Relaxed structures from a DFT study of these cases:
- an O vacancy with added F near the interface of orthorhombic Hf0.5Zr0.5O2(100) on amorphous SiO2
- an O vacancy near the interface of orthorhombic Hf0.5Zr0.5O2(100) on amorphous SiO2

They can include metastable forms and reference structures, such as a clean host or a free molecule. Learned potentials proposed many of the starting structures, and made any amorphous part.

A periodic cell (FHf25O174Si37Zr25, charge -1), relaxed in r2SCAN:
262
Lattice="11.3069 0 0 0.0483 11.343 0 0 0 25.8547" pbc="T T T"
O 9.672 8.034 0.02
O 11.19 10.313 0.02
O 6.714 1.118 0.125
O 9.275 1.919 0.267
O 2.838 6.046 0.259
O 4.928 7.7 0.298
O 7.251 8.87 0.299
O 4.829 4.128 0.446
O 0.309 6.799 0.357
O 2.447 10.953 0.389
Zr 2.431 1.883 0.949
Hf 1.066 4.982 0.939
Zr 9.103 4.155 0.966
Hf 3.55 9.33 1.09
Zr 11.3 8.652 1.181
Zr 6.83 10.755 1.249
Zr 4.646 5.865 1.325
Hf 10.457 0.652 1.425
Hf 5.909 2.81 1.387
Hf 8.238 7.43 1.423
O 8.793 10.762 1.731
O 4.258 1.599 1.78
O 10.91 3.685 1.83
O 6.605 6.203 1.869
O 1.853 8.47 1.908
O 2.036 3.454 2.441
O 5.352 10.108 2.415
O 0.944 1.118 2.464
O 7.705 3.344 2.46
O 8.911 5.635 2.596
O 9.94 7.95 2.569
O 6.495 1.055 2.737
O 3.272 5.619 2.742
O 4.154 7.962 2.692
O 11.038 10.272 2.679
O 5.309 4.023 3.041
O 0.725 6.117 2.958
O 7.509 8.657 3.012
O 3.023 10.735 3.034
O 9.79 1.632 3.115
Zr 4.612 0.525 3.625
Zr 0.278 2.873 3.623
Zr 2.428 7.347 3.644
Zr 7.074 5.136 3.671
Zr 9.28 9.716 3.728
Hf 7.958 1.835 4.03
Hf 10.326 6.32 4.024
Hf 5.662 8.609 3.976
Hf 1.262 10.907 3.981
Hf 3.441 4.094 4.052
O 3.494 1.993 4.459
O 10.338 4.253 4.52
O 5.827 6.546 4.48
O 1.242 8.816 4.509
O 8.089 11.114 4.522
O 0.515 1.301 5.04
O 5.07 10.355 5.042
O 7.306 3.576 5.085
O 9.583 8.113 5.069
O 1.689 3.569 5.244
O 2.755 5.833 5.167
O 8.486 5.847 5.227
O 6.187 1.313 5.334
O 3.951 8.097 5.278
O 10.72 10.405 5.274
O 4.691 4.262 5.738
O 0.191 6.534 5.735
O 6.965 8.824 5.696
O 2.475 11.089 5.723
O 9.174 2.025 5.767
Zr 2.318 1.811 6.3
Zr 9.122 4.1 6.312
Zr 4.587 6.365 6.305
Zr 0.085 8.65 6.284
Zr 6.863 10.906 6.299
Hf 10.376 0.648 6.622
Hf 8.138 7.439 6.601
Hf 3.659 9.693 6.625
Hf 5.875 2.89 6.679
Hf 1.38 5.147 6.68
O 6.451 6.233 7.112
O 1.94 8.56 7.136
O 4.153 1.737 7.187
O 10.966 3.974 7.17
O 8.693 10.838 7.171
O 0.839 1.138 7.614
O 7.645 3.441 7.736
O 3.167 5.662 7.725
O 9.909 7.963 7.658
O 5.418 10.243 7.671
O 8.803 5.699 7.849
O 11.046 10.23 7.834
O 2.011 3.401 7.948
O 4.293 7.99 7.869
O 6.543 1.17 7.984
O 7.532 8.564 8.335
O 9.778 1.756 8.432
O 5.255 3.952 8.435
O 0.768 6.264 8.364
O 3.072 10.823 8.383
Zr 6.965 5.229 8.931
Zr 2.519 7.443 8.902
Zr 9.229 9.749 8.902
Zr 4.761 0.65 8.978
Zr 0.193 2.898 8.967
Hf 10.224 6.44 9.201
Hf 1.225 10.837 9.158
Hf 5.719 8.711 9.298
Hf 7.949 1.939 9.366
Hf 3.44 4.055 9.367
O 1.204 8.775 9.647
O 5.706 6.613 9.681
O 10.317 4.365 9.824
O 3.531 1.977 9.987
O 8.272 11.279 9.955
O 0.627 1.226 10.132
O 2.74 5.835 10.283
O 9.627 8.174 10.256
O 5.152 10.465 10.267
O 7.321 3.711 10.425
O 8.427 5.997 10.405
O 10.719 10.398 10.38
O 3.913 8.206 10.533
O 6.196 1.464 10.645
O 1.61 3.56 10.636
O 7.043 8.957 10.941
O 11.313 6.551 11.044
O 4.687 4.3 11.063
O 2.246 10.841 11.112
O 9.182 2.208 11.156
Zr 2.184 1.571 11.526
Zr 9.061 4.293 11.508
Zr 4.48 6.406 11.47
Zr 0.159 8.682 11.479
Hf 10.041 0.427 11.703
Zr 6.778 10.964 11.683
Hf 1.254 5.283 11.884
Hf 8.274 7.582 11.864
Hf 5.924 3.039 12.143
O 6.419 6.408 12.151
O 1.876 8.208 12.25
Hf 3.391 9.518 12.255
O 10.882 4 12.543
O 8.501 11.114 12.596
O 0.288 1.495 12.65
O 3.507 0.956 12.916
O 3.047 5.791 12.863
O 9.924 8.21 12.929
O 8.799 5.825 12.983
O 11.024 10.341 12.969
O 5.21 10.355 13.047
O 6.101 1.25 13.169
O 7.477 3.822 13.239
O 4.643 7.752 13.178
O 1.917 3.283 13.261
Si 0.303 2.888 13.453
O 7.319 8.315 13.542
O 4.54 3.399 13.576
Si 6.135 7.262 13.579
Si 4.804 0.446 13.764
O 0.839 5.856 13.806
Si 10.402 9.297 14.076
O 2.764 9.854 14.11
Si 7.843 5.174 14.155
Si 3.178 3.475 14.402
Si 2.324 6.103 14.356
O 6.509 6.032 14.607
O 0.407 8.718 14.809
O 11.105 2.707 14.924
O 2.908 4.846 15.206
O 2.622 7.434 15.188
Si 1.976 8.928 15.16
O 9.321 9.667 15.208
O 4.676 0.505 15.38
O 2.821 2.266 15.422
O 8.763 5.022 15.453
O 0.529 0.353 16.053
Si 4.035 1.68 16.323
Si 11.155 1.794 16.268
O 5.056 2.937 16.395
O 9.578 7.407 16.442
O 1.985 9.589 16.648
O 9.608 1.544 16.652
Si 9.391 5.836 16.732
Si 9.356 9.005 16.732
O 7.509 3.035 17.14
O 10.796 5.099 17.081
Si 0.758 10.507 17.175
O 0.582 2.713 17.377
O 10.713 9.645 17.384
Si 6.018 3.421 17.601
O 8.085 9.307 17.651
O 3.591 1.309 17.833
Si 8.712 2.221 17.818
O 5.931 4.986 17.883
O 8.491 5.602 18.026
Si 11.072 3.898 18.138
O 6.637 7.404 18.305
O 1.104 11.26 18.566
O 8.017 1.114 18.716
O 9.701 3.198 18.662
Si 7.035 5.921 18.651
O 5.542 2.618 18.927
Si 7.22 8.82 19.064
Si 4.203 1.785 19.285
O 0.628 4.429 19.365
O 5.583 9.127 19.481
O 10.065 0.013 19.821
O 1.326 6.993 19.763
Si 8.47 0.172 19.945
O 7.655 10.213 19.945
F 8.203 7.933 20.03
Si 0.338 10.98 19.968
O 4.602 0.479 20.12
O 7.159 5.408 20.194
O 0.485 9.411 20.229
O 3.253 2.664 20.291
Si 1.168 5.513 20.397
O 3.071 8.896 20.509
Si 1.569 8.325 20.666
Si 4.691 8.9 20.768
O 2.625 5.104 20.919
O 0.947 0.492 21.166
O 5.051 4.287 21.151
O 8.249 1.007 21.307
Si 3.539 3.875 21.369
Si 6.543 4.735 21.505
O 5.041 7.491 21.497
Si 4.693 0.257 21.725
O 0.2 5.579 21.701
O 5.004 10.03 21.918
O 7.356 3.413 21.956
O 1.145 7.972 22.201
Si 7.326 1.838 22.287
O 3.28 0.626 22.387
O 5.82 1.236 22.359
Si 1.689 0.718 22.561
O 6.46 5.752 22.776
Si 0.475 6.656 22.878
O 3.345 3.655 22.978
Si 5.439 6.991 22.965
O 1.327 2.172 23.19
O 8.043 1.648 23.738
O 10.411 6.818 23.714
O 1.284 10.957 23.678
O 4.117 6.606 23.812
O 6.191 8.162 23.824
O 1.607 6.197 23.933
Si 2.486 2.882 24.114
Si 2.813 6.944 24.733
O 3.294 1.774 24.964
O 2.643 8.485 25.2
Si 7.893 1.995 25.266
Si 10.176 6.481 25.289
Si 5.875 8.692 25.291
Si 1.153 11.142 25.26
O 1.869 3.628 25.477
O 10.664 4.82 25.53
O 5.206 10.131 25.637
O 7.402 3.479 25.704
O 0.594 1.263 25.794
O 8.633 5.938 25.835

A periodic cell (FHf25O174Si37Zr25, net moment 1 μB), relaxed in r2SCAN:
262
Lattice="11.3069 0 0 0.0483 11.343 0 0 0 25.8547" pbc="T T T"
O 9.671 8.028 0.021
O 11.182 10.305 0.022
O 6.705 1.11 0.131
O 9.273 1.909 0.258
O 2.834 6.036 0.263
O 0.314 6.796 0.347
O 4.924 7.685 0.299
O 7.252 8.867 0.3
O 4.832 4.13 0.436
O 2.439 10.946 0.392
Hf 1.062 4.976 0.946
Zr 2.423 1.874 0.959
Zr 9.098 4.151 0.965
Hf 3.549 9.335 1.107
Zr 11.298 8.645 1.187
Zr 4.644 5.855 1.34
Zr 6.83 10.749 1.261
Hf 10.452 0.649 1.428
Hf 5.899 2.809 1.387
Hf 8.237 7.425 1.428
O 8.79 10.764 1.734
O 4.25 1.601 1.782
O 10.905 3.677 1.823
O 6.603 6.203 1.87
O 1.853 8.463 1.903
O 2.029 3.449 2.437
O 5.341 10.102 2.411
O 0.941 1.114 2.46
O 7.697 3.34 2.454
O 8.908 5.631 2.592
O 9.936 7.947 2.571
O 6.487 1.05 2.74
O 3.256 5.614 2.742
O 4.151 7.954 2.694
O 11.035 10.269 2.679
O 0.717 6.113 2.948
O 5.3 4.033 3.029
O 7.504 8.664 3.006
O 3.018 10.729 3.026
O 9.786 1.631 3.113
Zr 4.606 0.522 3.629
Zr 0.27 2.872 3.624
Zr 2.423 7.344 3.647
Zr 7.073 5.134 3.671
Zr 9.278 9.716 3.731
Hf 7.953 1.833 4.031
Hf 10.322 6.318 4.025
Hf 5.66 8.605 3.978
Hf 1.258 10.905 3.982
Hf 3.434 4.093 4.055
O 3.491 1.993 4.457
O 10.333 4.252 4.517
O 5.826 6.544 4.479
O 1.238 8.816 4.504
O 8.086 11.114 4.522
O 0.512 1.301 5.037
O 5.068 10.353 5.041
O 7.3 3.575 5.081
O 9.579 8.112 5.069
O 1.684 3.569 5.243
O 2.752 5.832 5.167
O 8.482 5.847 5.225
O 6.183 1.312 5.335
O 3.949 8.096 5.278
O 10.718 10.405 5.272
O 4.689 4.262 5.734
O 0.19 6.535 5.73
O 6.962 8.825 5.694
O 2.475 11.091 5.718
O 9.17 2.028 5.764
Zr 2.316 1.811 6.3
Zr 9.117 4.1 6.311
Zr 4.584 6.365 6.304
Zr 0.083 8.651 6.282
Zr 6.86 10.906 6.299
Hf 10.372 0.65 6.62
Hf 8.135 7.441 6.6
Hf 3.657 9.694 6.623
Hf 5.871 2.891 6.679
Hf 1.376 5.149 6.678
O 6.447 6.237 7.113
O 1.939 8.561 7.131
O 4.149 1.741 7.187
O 10.961 3.979 7.168
O 8.69 10.843 7.172
O 0.835 1.142 7.613
O 7.64 3.444 7.736
O 3.164 5.664 7.725
O 9.905 7.968 7.657
O 5.415 10.246 7.673
O 8.798 5.703 7.848
O 11.045 10.233 7.829
O 2.006 3.404 7.947
O 4.293 7.992 7.871
O 6.538 1.173 7.987
O 7.529 8.57 8.335
O 9.773 1.762 8.43
O 5.252 3.959 8.435
O 0.766 6.271 8.36
O 3.07 10.829 8.378
Zr 6.96 5.235 8.928
Zr 2.518 7.446 8.896
Zr 9.228 9.756 8.898
Zr 4.755 0.652 8.978
Zr 0.186 2.906 8.964
Hf 10.221 6.447 9.195
Hf 1.222 10.848 9.151
Hf 5.718 8.717 9.297
Hf 7.944 1.946 9.364
Hf 3.436 4.061 9.361
O 1.211 8.786 9.643
O 5.707 6.62 9.687
O 10.312 4.375 9.821
O 3.527 1.984 9.983
O 8.277 11.29 9.962
O 0.62 1.234 10.132
O 2.741 5.842 10.283
O 9.624 8.181 10.254
O 5.148 10.469 10.273
O 7.313 3.72 10.428
O 8.425 6.006 10.407
O 10.72 10.404 10.37
O 3.911 8.21 10.534
O 6.194 1.47 10.649
O 1.605 3.57 10.634
O 7.042 8.966 10.945
O 11.317 6.565 11.036
O 4.678 4.305 11.068
O 2.253 10.856 11.106
O 9.18 2.223 11.154
Zr 2.182 1.583 11.518
Zr 9.058 4.304 11.502
Zr 4.483 6.412 11.468
Zr 0.164 8.692 11.461
Hf 10.037 0.441 11.685
Zr 6.782 10.974 11.685
Hf 1.255 5.298 11.876
Hf 8.277 7.593 11.859
Hf 5.918 3.047 12.138
O 6.423 6.412 12.16
Hf 3.397 9.53 12.236
O 1.874 8.229 12.258
O 10.88 4.024 12.533
O 0.282 1.513 12.649
O 8.508 11.124 12.598
O 3.507 0.992 12.918
O 3.045 5.809 12.863
O 9.929 8.227 12.924
O 8.804 5.839 12.993
O 5.204 10.374 13.049
O 11.039 10.362 12.95
O 6.104 1.265 13.176
O 7.469 3.834 13.243
O 4.645 7.765 13.178
O 1.913 3.308 13.257
Si 0.299 2.911 13.437
O 7.323 8.328 13.547
O 4.545 3.421 13.593
Si 6.137 7.277 13.576
Si 4.8 0.468 13.759
O 0.833 5.882 13.803
Si 10.412 9.325 14.047
Si 7.834 5.186 14.145
O 2.77 9.882 14.101
Si 2.318 6.13 14.349
Si 3.171 3.506 14.393
O 6.513 6.055 14.622
O 0.401 8.76 14.821
O 11.093 2.748 14.913
Si 1.98 8.959 15.144
O 2.9 4.873 15.206
O 2.615 7.46 15.19
O 9.326 9.696 15.188
O 4.671 0.536 15.381
O 2.805 2.301 15.424
O 8.745 5.02 15.463
O 0.497 0.382 16.035
Si 11.131 1.827 16.242
Si 4.013 1.703 16.314
O 5.034 2.965 16.429
O 9.604 7.418 16.401
O 9.579 1.597 16.634
O 1.991 9.631 16.637
Si 9.375 5.859 16.706
Si 9.406 9.013 16.68
O 10.748 5.127 17.144
O 7.487 3.091 17.199
Si 0.761 10.544 17.153
O 0.55 2.729 17.372
O 10.717 9.67 17.381
Si 5.981 3.413 17.645
O 8.111 9.254 17.621
O 3.569 1.317 17.826
Si 8.702 2.249 17.819
O 5.872 4.981 17.997
O 8.41 5.747 17.994
Si 11.057 3.901 18.158
O 6.589 7.431 18.388
O 1.087 11.31 18.545
O 8.045 1.106 18.709
O 9.67 3.227 18.684
Si 6.999 5.876 18.733
O 5.541 2.571 18.953
Si 7.371 8.856 19.063
Si 4.186 1.746 19.283
O 0.629 4.387 19.388
O 5.67 8.98 19.486
O 1.339 6.94 19.752
O 10.117 11.269 19.843
F 8.365 7.946 19.948
O 7.633 10.238 19.93
Si 8.498 0.191 19.951
Si 0.367 10.968 19.955
O 4.575 0.402 20.074
O 0.572 9.395 20.151
O 3.282 2.616 20.335
O 7.191 5.446 20.271
Si 1.17 5.471 20.417
O 3.123 8.787 20.491
Si 1.583 8.273 20.643
Si 4.705 8.79 20.817
O 2.626 5.061 20.938
O 5.062 4.305 21.133
O 0.955 0.469 21.165
O 8.272 0.995 21.315
Si 3.56 3.849 21.393
O 5.109 7.406 21.516
Si 6.544 4.71 21.558
Si 4.695 0.21 21.684
O 0.196 5.567 21.708
O 5.085 9.982 21.844
O 7.357 3.378 21.945
O 1.132 7.965 22.172
O 5.82 1.198 22.296
Si 7.324 1.808 22.294
O 3.29 0.511 22.376
Si 1.701 0.688 22.567
O 6.473 5.696 22.847
Si 0.471 6.652 22.882
O 3.404 3.63 22.999
Si 5.457 6.941 23.027
O 1.381 2.162 23.159
O 8.013 1.613 23.744
O 10.408 6.82 23.711
O 1.27 10.946 23.682
O 4.109 6.585 23.817
O 6.191 8.147 23.835
O 1.614 6.204 23.92
Si 2.513 2.867 24.127
Si 2.808 6.942 24.75
O 3.304 1.748 24.968
O 2.65 8.485 25.193
Si 7.885 1.983 25.276
Si 10.175 6.478 25.292
Si 5.872 8.685 25.309
Si 1.144 11.134 25.267
O 1.877 3.619 25.472
O 10.664 4.818 25.527
O 5.201 10.123 25.634
O 7.399 3.471 25.692
O 0.59 1.26 25.786
O 8.63 5.934 25.831

A periodic cell (FHf25O174Si37Zr25, net moment 1 μB), relaxed in r2SCAN:
262
Lattice="11.3069 0 0 0.0483 11.343 0 0 0 25.8547" pbc="T T T"
O 9.676 7.996 0.01
O 11.18 10.277 0.032
O 2.858 6.014 0.145
O 6.721 1.074 0.152
O 4.938 7.661 0.237
O 9.297 1.877 0.264
O 0.335 6.785 0.304
O 7.258 8.844 0.263
O 4.867 4.115 0.396
O 2.435 10.927 0.362
Zr 2.418 1.848 0.941
Zr 9.106 4.121 0.935
Hf 1.085 4.975 0.928
Hf 3.553 9.315 1.059
Zr 11.292 8.611 1.186
Zr 4.638 5.844 1.282
Zr 6.833 10.703 1.267
Hf 10.461 0.619 1.431
Hf 5.909 2.781 1.352
Hf 8.228 7.402 1.405
O 8.797 10.744 1.738
O 4.251 1.595 1.765
O 10.913 3.687 1.813
O 6.589 6.197 1.85
O 1.861 8.448 1.871
O 7.69 3.326 2.419
O 2.028 3.425 2.428
O 5.324 10.094 2.402
O 0.939 1.099 2.455
O 8.896 5.616 2.58
O 9.915 7.933 2.561
O 6.485 1.033 2.741
O 3.215 5.597 2.662
O 4.158 7.934 2.664
O 11.04 10.245 2.685
O 0.703 6.13 2.927
O 5.291 4.029 3.001
O 7.489 8.675 2.973
O 3.012 10.732 3.019
O 9.787 1.628 3.103
Zr 4.6 0.518 3.616
Zr 0.267 2.865 3.61
Zr 7.06 5.125 3.647
Zr 2.423 7.339 3.618
Zr 9.273 9.706 3.724
Hf 7.952 1.825 4.017
Hf 3.434 4.091 4.017
Hf 10.311 6.31 4.012
Hf 5.652 8.602 3.962
Hf 1.26 10.897 3.98
O 3.496 1.999 4.449
O 10.335 4.249 4.507
O 5.824 6.541 4.464
O 1.248 8.807 4.496
O 8.095 11.112 4.521
O 0.513 1.298 5.031
O 5.07 10.352 5.031
O 7.302 3.569 5.057
O 2.76 5.828 5.126
O 9.579 8.105 5.061
O 1.685 3.571 5.229
O 8.475 5.843 5.219
O 6.188 1.309 5.335
O 3.95 8.097 5.27
O 10.722 10.397 5.277
O 4.691 4.264 5.714
O 0.192 6.534 5.717
O 6.968 8.824 5.678
O 2.481 11.095 5.716
O 9.173 2.027 5.757
Zr 2.317 1.818 6.289
Zr 9.117 4.097 6.299
Zr 4.584 6.361 6.287
Zr 0.084 8.646 6.276
Zr 6.863 10.904 6.292
Hf 10.377 0.65 6.616
Hf 8.135 7.442 6.593
Hf 3.661 9.697 6.618
Hf 5.869 2.893 6.664
Hf 1.377 5.151 6.66
O 6.441 6.249 7.108
O 1.937 8.573 7.133
O 4.149 1.749 7.184
O 10.963 3.987 7.16
O 8.691 10.849 7.174
O 0.838 1.148 7.608
O 7.637 3.449 7.72
O 3.158 5.676 7.706
O 9.904 7.973 7.652
O 5.414 10.253 7.665
O 8.793 5.709 7.846
O 11.047 10.239 7.844
O 2.01 3.412 7.94
O 4.29 8.001 7.877
O 6.542 1.178 7.985
O 0.765 6.283 8.35
O 7.528 8.584 8.335
O 9.779 1.769 8.428
O 5.249 3.972 8.423
O 3.071 10.835 8.384
Zr 6.955 5.239 8.917
Zr 2.516 7.459 8.892
Zr 9.228 9.766 8.901
Zr 4.759 0.663 8.972
Zr 0.191 2.912 8.959
Hf 10.222 6.45 9.187
Hf 1.227 10.857 9.159
Hf 5.717 8.729 9.297
Hf 7.949 1.946 9.357
Hf 3.435 4.076 9.356
O 5.715 6.635 9.692
O 1.218 8.798 9.662
O 10.312 4.383 9.81
O 3.545 1.999 9.997
O 8.281 11.293 9.973
O 0.642 1.246 10.131
O 2.75 5.863 10.275
O 9.62 8.187 10.253
O 5.166 10.485 10.267
O 7.318 3.722 10.408
O 8.424 6.008 10.41
O 10.725 10.417 10.399
O 6.198 1.478 10.641
O 1.619 3.587 10.628
O 3.912 8.234 10.565
O 11.328 6.585 11.025
O 7.036 8.972 10.96
O 4.683 4.335 11.058
O 2.268 10.867 11.136
O 9.182 2.225 11.159
Zr 2.197 1.591 11.526
Zr 9.057 4.307 11.5
Zr 4.491 6.439 11.474
Zr 0.156 8.699 11.469
Hf 10.026 0.445 11.717
Zr 6.764 10.987 11.694
Hf 8.264 7.588 11.847
Hf 1.267 5.318 11.862
Hf 5.915 3.061 12.111
O 6.428 6.447 12.174
O 1.854 8.256 12.3
Hf 3.382 9.542 12.304
O 10.903 4.043 12.484
O 8.487 11.133 12.616
O 0.288 1.524 12.656
O 3.042 5.855 12.86
O 9.908 8.206 12.923
O 3.499 1.018 12.964
O 8.806 5.832 13.009
O 10.987 10.355 13.01
O 5.189 10.409 13.095
O 6.107 1.29 13.161
O 7.459 3.839 13.205
O 4.655 7.787 13.214
O 1.931 3.324 13.257
Si 0.312 2.943 13.409
O 4.562 3.454 13.588
Si 6.15 7.297 13.604
O 7.339 8.352 13.566
Si 4.811 0.52 13.794
O 0.83 5.893 13.792
Si 7.83 5.162 14.149
Si 10.373 9.27 14.071
O 2.732 9.894 14.172
Si 2.307 6.161 14.35
Si 3.19 3.542 14.393
O 6.53 6.062 14.63
O 0.351 8.714 14.842
O 11.073 2.847 14.874
O 2.915 4.915 15.194
O 2.576 7.478 15.229
Si 1.918 8.964 15.191
O 9.226 9.582 15.247
O 4.744 0.654 15.418
O 2.868 2.37 15.466
O 8.695 4.87 15.474
O 0.518 0.46 15.883
Si 11.135 1.889 16.17
O 9.438 7.284 16.224
Si 4.087 1.817 16.371
O 5.071 3.108 16.544
O 9.593 1.621 16.569
Si 9.377 5.734 16.683
O 1.804 9.646 16.686
Si 9.229 8.735 16.983
O 10.405 9.94 17.022
Si 0.59 10.653 17.036
O 10.79 5.042 17.076
O 0.604 2.716 17.315
O 7.514 3.017 17.337
O 7.656 9.117 17.386
Si 8.753 2.143 17.847
Si 6.051 3.513 17.767
O 3.631 1.385 17.873
Si 11.094 3.847 18.139
O 8.569 5.59 18.057
O 6.061 5.083 18.165
O 0.66 0.092 18.447
F 9.685 8.232 18.474
O 8.188 0.87 18.645
O 9.759 3.091 18.707
Si 6.992 8.889 18.878
Si 7.294 5.789 18.992
O 5.575 2.654 19.052
O 5.384 9.064 19.195
Si 4.229 1.81 19.343
O 7.165 7.346 19.289
O 0.669 4.337 19.366
O 1.312 6.894 19.691
O 0.667 9.399 19.897
O 7.702 9.94 19.89
Si 0.29 10.945 19.941
Si 8.43 0.001 19.98
O 4.643 0.479 20.133
O 10.036 11.094 20.185
O 3.293 2.653 20.382
O 7.484 5.043 20.411
Si 1.176 5.443 20.391
O 3.082 8.71 20.515
Si 1.539 8.246 20.552
Si 4.687 8.784 20.648
O 2.64 5.094 20.941
O 0.982 0.43 21.102
O 7.946 0.876 21.227
O 5.093 4.345 21.189
Si 3.581 3.896 21.422
O 5.212 7.432 21.371
Si 4.668 0.144 21.723
Si 6.596 4.604 21.684
O 0.184 5.543 21.67
O 5.084 9.927 21.737
O 0.937 8.018 22.047
O 7.233 3.246 22.259
O 3.24 0.394 22.378
Si 7.223 1.65 22.41
Si 1.669 0.646 22.538
O 5.718 1.074 22.526
O 6.511 5.744 22.838
Si 0.415 6.675 22.811
Si 5.484 6.999 22.907
O 3.388 3.656 23.021
O 1.387 2.133 23.123
O 4.106 6.664 23.672
O 10.371 6.786 23.681
O 1.191 10.93 23.66
O 8.069 1.374 23.771
O 1.609 6.294 23.816
O 6.195 8.194 23.765
Si 2.5 2.844 24.111
Si 2.829 6.964 24.656
O 3.294 1.727 24.951
O 2.673 8.494 25.156
Si 7.918 1.902 25.266
Si 10.179 6.452 25.268
Si 5.881 8.677 25.256
Si 1.127 11.11 25.25
O 1.863 3.592 25.461
O 10.678 4.803 25.509
O 7.433 3.408 25.625
O 5.21 10.108 25.625
O 0.583 1.235 25.778
O 8.633 5.904 25.817
